Relaxed structures: Fr2Na3Br5

Films of Fr2Na3Br5 were cut with (010) or (100) faces. Each has the bulk's composition, and bare surfaces. Indices refer to the conventional cell of the ordered crystal (C2/m). The in-plane lattice was held at the bulk's, and all atoms relaxed.

The (010) surface of Fr2Na3Br5 (C2/m), 9.3 Å film, relaxed in HSE06:
40
Lattice="13.6129 -0.0376 0 -1.9931 11.4448 0 0 0 19.9806" pbc="T T F"
Br -0.997 5.722 6.15
Na 12.13 2.962 6.438
Br 7.717 3.887 6.409
Br 3.903 7.52 6.409
Na -0.51 8.445 6.438
Br 1.039 1.872 6.493
Br 10.581 9.535 6.493
Fr 4.525 1.322 6.585
Fr 7.095 10.085 6.585
Na 5.81 5.704 7.387
Na 0 0 8.49
Br 10.714 1.655 8.548
Fr 1.697 4.986 8.452
Fr 9.923 6.421 8.452
Br 0.906 9.752 8.548
Na 7.831 2.698 8.973
Na 3.789 8.709 8.973
Br 6.806 -0.019 9.061
Br 4.994 3.74 9.323
Br 6.625 7.667 9.323
Br 0.815 1.964 10.658
Br 10.804 9.443 10.658
Br -0.997 5.722 10.92
Na 11.592 2.968 11.008
Na 0.028 8.439 11.008
Br 8.709 4.011 11.432
Br 2.911 7.396 11.432
Fr 4.113 0.718 11.529
Na 5.81 5.704 11.49
Fr 7.507 10.69 11.529
Na 0 0 12.594
Fr 1.285 4.382 13.396
Fr 10.335 7.025 13.396
Na 7.293 2.704 13.543
Br 4.771 3.831 13.488
Br 6.848 7.576 13.488
Na 4.327 8.703 13.543
Br 11.706 1.779 13.571
Br -0.086 9.629 13.571
Br 6.806 -0.019 13.83

The (010) surface of Fr2Na3Br5 (C2/m), 9.3 Å film, relaxed in PBEsol:
40
Lattice="13.3814 -0.0032 0 -1.931 11.2596 0 0 0 19.9806" pbc="T T F"
Br -0.965 5.63 6.243
Na 11.745 2.971 6.511
Br 7.894 4.002 6.456
Br 3.556 7.254 6.456
Na -0.295 8.285 6.511
Fr 4.301 1.226 6.65
Br 0.909 1.855 6.589
Br 10.541 9.402 6.589
Fr 7.149 10.03 6.65
Na 5.725 5.628 7.269
Fr 1.625 4.829 8.53
Fr 9.825 6.427 8.53
Na 0 0 8.608
Br 10.536 1.528 8.642
Br 0.915 9.728 8.642
Na 7.744 2.687 8.924
Na 3.706 8.569 8.924
Br 6.691 -0.002 8.968
Br 4.944 3.665 9.201
Br 6.507 7.591 9.201
Br 0.782 1.963 10.78
Br 10.669 9.294 10.78
Br -0.965 5.63 11.013
Na 11.362 2.938 11.057
Na 0.088 8.318 11.057
Br 8.571 4.097 11.338
Br 2.879 7.159 11.338
Na 5.725 5.628 11.372
Fr 4.1 0.799 11.451
Fr 7.351 10.458 11.451
Na 0 0 12.711
Fr 1.424 4.402 13.331
Fr 10.026 6.855 13.331
Br 4.816 3.773 13.392
Br 6.634 7.483 13.392
Br 11.212 1.623 13.525
Na 7.361 2.654 13.469
Na 4.089 8.602 13.469
Br 0.238 9.634 13.525
Br 6.691 -0.002 13.738

The (010) surface of Fr2Na3Br5 (C2/m), 9.3 Å film, relaxed in r2SCAN:
40
Lattice="13.561 0.0047 0 -1.9502 11.3653 0 0 0 19.9806" pbc="T T F"
Br -0.975 5.683 6.149
Na 12.065 2.973 6.437
Br 7.727 3.871 6.421
Br 3.883 7.499 6.421
Na -0.454 8.397 6.437
Br 1.034 1.849 6.519
Br 10.577 9.521 6.519
Fr 4.523 1.313 6.583
Fr 7.088 10.057 6.583
Na 5.805 5.685 7.393
Na 0 0 8.515
Fr 1.706 4.961 8.461
Fr 9.905 6.409 8.461
Br 10.68 1.662 8.56
Br 0.931 9.708 8.56
Na 7.815 2.7 8.986
Na 3.796 8.67 8.986
Br 6.781 0.002 9.082
Br 5.003 3.726 9.329
Br 6.608 7.644 9.329
Br 0.802 1.959 10.651
Br 10.809 9.411 10.651
Br -0.975 5.683 10.899
Na 11.552 2.99 10.994
Na 0.059 8.38 10.994
Br 8.687 4.028 11.421
Br 2.924 7.342 11.421
Fr 4.1 0.724 11.52
Na 5.805 5.685 11.465
Fr 7.511 10.646 11.52
Na 0 0 12.588
Fr 1.282 4.372 13.398
Fr 10.329 6.998 13.398
Na 7.301 2.717 13.544
Br 4.771 3.836 13.461
Br 6.84 7.534 13.461
Na 4.31 8.653 13.544
Br 11.639 1.819 13.559
Br -0.028 9.551 13.559
Br 6.781 0.002 13.831

The (100) surface of Fr2Na3Br5 (C2/m), 13.2 Å film, relaxed in HSE06:
20
Lattice="11.617 0 0 0 4.7436 0 0 0 24.5801" pbc="T T F"
Br 6.898 2.372 6.643
Fr 0.812 2.372 6.669
Na 7.813 0 7.658
Br 3.055 0 8.025
Br 10.604 0 8.659
Na 4.902 2.372 8.835
Br 6.423 0 10.16
Na 1.443 0 10.516
Fr 9.081 2.372 11.154
Br 2.684 2.372 11.543
Br 11.297 0 13.037
Fr 4.9 0 13.426
Na 0.922 2.372 14.064
Br 7.558 2.372 14.42
Na 9.08 0 15.745
Br 3.377 2.372 15.921
Br 10.927 2.372 16.555
Na 6.168 2.372 16.922
Fr 1.553 0 17.911
Br 7.083 0 17.937

The (100) surface of Fr2Na3Br5 (C2/m), 13.2 Å film, relaxed in PBEsol:
20
Lattice="11.424 0 0 0 4.6576 0 0 0 24.5801" pbc="T T F"
Fr 0.809 2.329 6.748
Br 6.685 2.329 6.715
Na 7.655 0 7.721
Br 2.99 0 8.111
Br 10.422 0 8.703
Na 4.786 2.329 8.958
Br 6.306 0 10.231
Na 1.388 0 10.551
Fr 8.924 2.329 11.144
Br 2.684 2.329 11.573
Br 11.065 0 13.007
Fr 4.825 0 13.436
Na 0.937 2.329 14.029
Br 7.443 2.329 14.349
Na 8.963 0 15.623
Br 3.328 2.329 15.877
Br 10.759 2.329 16.469
Na 6.094 2.329 16.859
Fr 1.516 0 17.832
Br 7.065 0 17.865

The (100) surface of Fr2Na3Br5 (C2/m), 13.2 Å film, relaxed in r2SCAN:
20
Lattice="11.5314 0 0 0 4.7027 0 0 0 24.5801" pbc="T T F"
Fr 0.806 2.351 6.625
Br 6.794 2.351 6.686
Na 7.73 0 7.7
Br 3.028 0 8.053
Br 10.518 0 8.659
Na 4.818 2.351 8.911
Br 6.349 0 10.188
Na 1.398 0 10.512
Fr 9.022 2.351 11.138
Br 2.666 2.351 11.529
Br 11.212 0 13.051
Fr 4.856 0 13.442
Na 0.948 2.351 14.069
Br 7.529 2.351 14.392
Na 9.06 0 15.669
Br 3.36 2.351 15.921
Br 10.85 2.351 16.527
Na 6.148 2.351 16.88
Br 7.084 0 17.894
Fr 1.541 0 17.955
